Relaxed structures: Pnma Mg2SiO4(100) on C2/m Ga2O3(100)

2 cells of Mg2SiO4(100) on 3 of Ga2O3(100), with [010] along [001]; the film is strained by −2.2% and −3.8% in the plane and +2.5% along its normal. The learned potential PET-MAD placed the film on the substrate, for up to three pairs of terminations. DFT then relaxed up to 6 Å on each side of the interface, with the rest of the substrate held and the rest of the film rigid, and the same atoms of each slab alone.

The interface (48 Ga, 32 Mg, 136 O and 16 Si atoms), relaxed in r2SCAN+rVV10:
232
Lattice="0 5.807 0 -9.119 0 0 0 0 57.6" pbc="T T F"
O -7.601 1.219 7.11
O -4.562 1.219 7.11
O -1.522 1.219 7.11
O -7.599 4.522 7.129
O -4.56 4.522 7.129
O -1.52 4.522 7.129
Ga -6.081 5.777 7.387
Ga -3.042 5.777 7.387
Ga -0.002 5.777 7.387
Ga -7.6 2.866 7.988
Ga -4.56 2.866 7.988
Ga -1.52 2.866 7.988
O -6.08 2.854 9.05
O -3.04 2.854 9.05
O -0.001 2.854 9.05
O -6.079 5.8 9.278
O -3.04 5.8 9.278
O 0 5.8 9.278
Ga -7.599 5.769 10.293
Ga -4.559 5.769 10.293
Ga -1.52 5.769 10.293
Ga -6.081 2.958 10.999
Ga -3.042 2.958 10.999
Ga -0.002 2.958 10.999
O -7.601 4.153 11.133
O -4.561 4.153 11.133
O -1.522 4.153 11.133
O -7.6 1.573 11.203
O -4.561 1.573 11.203
O -1.521 1.573 11.203
O -6.079 2.749 13.022
O -3.04 2.749 13.022
O 0 2.749 13.022
O -6.079 0.141 13.11
O -3.04 0.141 13.11
O 0 0.141 13.11
Ga -7.599 1.353 13.19
Ga -4.559 1.353 13.19
Ga -1.52 1.353 13.19
Ga -6.079 4.341 13.998
Ga -3.04 4.341 13.998
Ga 0 4.341 13.998
O -7.599 4.299 15.037
O -4.559 4.299 15.037
O -1.52 4.299 15.037
O -7.599 1.485 15.12
O -4.559 1.485 15.12
O -1.52 1.485 15.12
Ga -6.079 1.442 16.159
Ga -3.04 1.442 16.159
Ga 0 1.442 16.159
Ga -7.599 4.431 16.967
Ga -4.559 4.431 16.967
Ga -1.52 4.431 16.967
O -6.079 5.643 17.047
O -3.04 5.643 17.047
O 0 5.643 17.047
O -6.079 3.035 17.135
O -3.04 3.035 17.135
O 0 3.035 17.135
O -7.599 4.206 18.963
O -4.559 4.206 18.963
O -1.52 4.206 18.963
O -7.599 1.599 19.051
O -4.559 1.599 19.051
O -1.52 1.599 19.051
Ga -6.079 2.811 19.131
Ga -3.04 2.811 19.131
Ga 0 2.811 19.131
Ga -7.599 5.799 19.939
Ga -4.559 5.799 19.939
Ga -1.52 5.799 19.939
O -6.079 5.756 20.978
O -3.04 5.756 20.978
O 0 5.756 20.978
O -6.079 2.943 21.062
O -3.04 2.943 21.062
O 0 2.943 21.062
Ga -7.599 2.9 22.1
Ga -4.559 2.9 22.1
Ga -1.52 2.9 22.1
Ga -6.079 0.081 22.908
Ga -3.04 0.081 22.908
Ga 0 0.081 22.908
O -7.599 1.293 22.988
O -4.559 1.293 22.988
O -1.52 1.293 22.988
O -7.599 4.492 23.076
O -4.559 4.492 23.076
O -1.52 4.492 23.076
O -6.11 5.664 24.892
O -3.016 5.659 24.889
O -0.006 5.679 24.92
O -0.009 3.05 25.024
O -6.112 3.076 24.969
O -3.02 3.062 24.981
Ga -4.565 4.253 25.046
Ga -7.622 4.279 25.084
Ga -1.513 4.272 25.066
Ga -2.98 1.446 25.842
Ga -6.133 1.464 25.823
Ga -0.012 1.451 25.947
O -4.56 1.419 26.752
O -7.598 1.435 26.949
O -4.573 4.412 26.942
O -1.528 1.39 26.984
O -7.643 4.419 27.035
O -1.526 4.384 27.011
Ga -3.071 4.325 27.976
Ga -6.079 4.464 28.006
Ga -0.04 4.36 28.079
Ga -4.595 1.522 28.604
O -5.986 2.821 28.813
O -6.029 0.241 28.941
Ga -7.486 1.651 28.91
O -3.096 2.701 28.862
O -3.168 0.111 28.963
Ga -1.541 1.507 29
O -0.005 2.731 28.99
O -0.059 0.089 29.167
Mg -8.165 5.519 30.839
O -7.294 1.445 30.897
Mg -3.245 5.588 30.885
O -2.194 1.393 31.094
O -7.035 4.062 31.248
O -2.299 4.046 31.308
O -4.568 2.581 31.842
Si -2.967 2.676 31.818
Si -7.685 2.715 31.856
O -0.101 2.71 32.193
O -4.375 5.568 32.438
O -9.02 5.587 32.523
Mg -5.653 4.066 32.79
Mg -5.589 1.236 32.944
Mg -1.085 1.254 33.042
Mg -1.143 4.098 33.028
O -6.902 2.582 33.329
O -2.456 2.602 33.413
O -6.68 5.544 33.863
Si -3.739 5.525 33.98
Si -8.27 5.554 33.988
O -2.149 5.559 33.971
O -4.451 4.223 34.626
O -8.957 1.026 34.723
O -4.445 1.006 34.677
O -8.957 4.266 34.704
Mg -7.928 2.644 35.237
Mg -3.412 2.627 35.254
Mg -5.702 5.536 35.822
Mg -1.121 5.545 35.854
O -6.703 1.35 36.453
O -2.144 1.35 36.453
O -6.705 3.929 36.454
O -2.146 3.929 36.454
O -8.976 2.64 37.177
Si -6.008 2.639 37.165
O -4.417 2.64 37.177
Si -1.448 2.639 37.165
O -4.69 5.544 37.61
O -0.131 5.544 37.61
Mg -7.952 1.188 38.147
Mg -3.393 1.188 38.147
Mg -7.952 4.091 38.147
Mg -3.393 4.091 38.147
O -6.655 2.639 38.684
O -2.096 2.639 38.684
O -6.928 5.543 39.117
Si -5.338 5.543 39.129
O -2.369 5.543 39.117
Si -0.778 5.543 39.129
O -4.641 1.025 39.841
O -0.082 1.025 39.841
O -4.641 4.254 39.84
O -0.081 4.254 39.84
Mg -5.649 2.64 40.468
Mg -1.089 2.64 40.468
Mg -7.93 5.543 41.01
Mg -3.37 5.543 41.01
O -6.924 1.351 41.638
O -2.364 1.351 41.638
O -6.922 3.929 41.636
O -2.362 3.929 41.636
Si -7.619 2.641 42.349
Si -3.06 2.641 42.349
O -4.651 2.641 42.361
O -0.091 2.641 42.361
O -8.936 5.543 42.794
O -4.377 5.543 42.794
Mg -5.675 1.188 43.33
Mg -1.115 1.188 43.33
Mg -5.675 4.093 43.331
Mg -1.115 4.093 43.331
O -6.972 2.641 43.867
O -2.412 2.641 43.867
Si -8.289 5.543 44.312
O -6.699 5.543 44.301
Si -3.73 5.543 44.312
O -2.139 5.543 44.301
O -8.986 1.026 45.023
O -4.426 1.026 45.023
O -8.986 4.255 45.024
O -4.426 4.255 45.024
Mg -7.979 2.64 45.645
Mg -3.42 2.64 45.645
Mg -5.671 5.542 46.226
Mg -1.111 5.542 46.226
O -6.707 1.35 46.791
O -2.148 1.35 46.791
O -6.708 3.926 46.788
O -2.149 3.926 46.788
Si -6.01 2.639 47.481
Si -1.45 2.639 47.481
O -8.98 2.639 47.563
O -4.42 2.639 47.563
O -4.662 5.542 48.04
O -0.103 5.542 48.04
Mg -7.932 1.15 48.531
Mg -3.373 1.15 48.531
Mg -7.932 4.129 48.529
Mg -3.372 4.129 48.529
O -6.708 2.639 48.992
O -2.148 2.639 48.992
O -6.878 5.542 49.455
O -2.318 5.542 49.455
Si -5.296 5.543 49.593
Si -0.737 5.543 49.593
O -4.648 1.065 50.262
O -0.089 1.065 50.262
O -4.647 4.216 50.264
O -0.087 4.216 50.264
Mg -5.584 2.642 50.502
Mg -1.024 2.642 50.502

The strained slab of Pnma Mg2SiO4(100) alone (32 Mg, 64 O and 16 Si atoms), relaxed in r2SCAN+rVV10:
112
Lattice="0 5.807 0 -9.119 0 0 0 0 33.6" pbc="T T F"
Mg -7.896 5.558 7.048
Mg -3.337 5.558 7.047
O -6.965 1.329 7.259
O -2.405 1.329 7.259
O -6.965 3.981 7.259
O -2.405 3.981 7.259
Si -7.617 2.655 7.933
Si -3.057 2.655 7.933
O -4.638 2.655 8.071
O -0.079 2.655 8.071
O -9.033 5.558 8.54
O -4.474 5.558 8.54
Mg -5.694 1.243 9.002
Mg -1.134 1.243 9.002
Mg -5.694 4.066 9.002
Mg -1.134 4.066 9.002
O -6.982 2.654 9.487
O -2.423 2.654 9.487
O -6.745 5.558 9.967
O -2.186 5.558 9.967
Si -8.335 5.558 10.053
Si -3.776 5.558 10.053
O -9.033 1.042 10.74
O -4.474 1.042 10.74
O -9.034 4.267 10.74
O -4.474 4.267 10.74
Mg -7.992 2.655 11.311
Mg -3.433 2.655 11.311
Mg -5.74 5.558 11.898
Mg -1.181 5.558 11.898
O -6.748 1.366 12.514
O -2.188 1.366 12.514
O -6.75 3.944 12.515
O -2.19 3.944 12.515
O -9.021 2.655 13.238
Si -6.052 2.655 13.226
O -4.462 2.655 13.238
Si -1.493 2.655 13.226
O -4.735 5.56 13.671
O -0.176 5.56 13.671
Mg -7.997 1.204 14.208
Mg -3.437 1.204 14.208
Mg -7.997 4.107 14.208
Mg -3.438 4.107 14.208
O -6.7 2.654 14.745
O -2.14 2.654 14.745
O -6.973 5.559 15.178
Si -5.382 5.559 15.19
O -2.413 5.559 15.178
Si -0.823 5.559 15.19
O -4.686 1.041 15.902
O -0.127 1.041 15.902
O -4.686 4.269 15.901
O -0.126 4.269 15.901
Mg -5.693 2.656 16.529
Mg -1.134 2.656 16.529
Mg -7.974 5.559 17.07
Mg -3.415 5.559 17.07
O -6.968 1.367 17.699
O -2.409 1.367 17.699
O -6.966 3.945 17.697
O -2.407 3.945 17.697
Si -7.664 2.657 18.41
O -4.695 2.656 18.422
Si -3.104 2.657 18.41
O -0.136 2.656 18.422
O -8.981 5.558 18.855
O -4.421 5.558 18.855
Mg -5.719 1.204 19.391
Mg -1.16 1.204 19.391
Mg -5.719 4.108 19.392
Mg -1.16 4.108 19.392
O -7.016 2.657 19.928
O -2.457 2.657 19.928
Si -8.334 5.559 20.373
O -6.743 5.559 20.362
Si -3.774 5.559 20.373
O -2.184 5.559 20.362
O -9.03 1.042 21.084
O -4.471 1.042 21.084
O -9.03 4.271 21.085
O -4.471 4.271 21.085
Mg -8.024 2.655 21.706
Mg -3.464 2.655 21.706
Mg -5.715 5.558 22.287
Mg -1.156 5.558 22.287
O -6.753 3.942 22.849
O -2.193 3.942 22.849
O -6.752 1.365 22.852
O -2.193 1.365 22.852
Si -6.054 2.654 23.542
Si -1.495 2.654 23.542
O -9.024 2.655 23.624
O -4.465 2.655 23.624
O -4.707 5.558 24.101
O -0.147 5.558 24.101
Mg -7.977 1.165 24.592
Mg -3.418 1.165 24.592
Mg -7.976 4.145 24.59
Mg -3.417 4.145 24.59
O -6.753 2.655 25.053
O -2.193 2.655 25.053
O -6.922 5.558 25.516
O -2.363 5.558 25.516
Si -5.341 5.559 25.654
Si -0.782 5.559 25.654
O -4.693 1.081 26.323
O -0.133 1.081 26.323
O -4.691 4.231 26.325
O -0.132 4.231 26.325
Mg -5.628 2.657 26.563
Mg -1.069 2.657 26.563
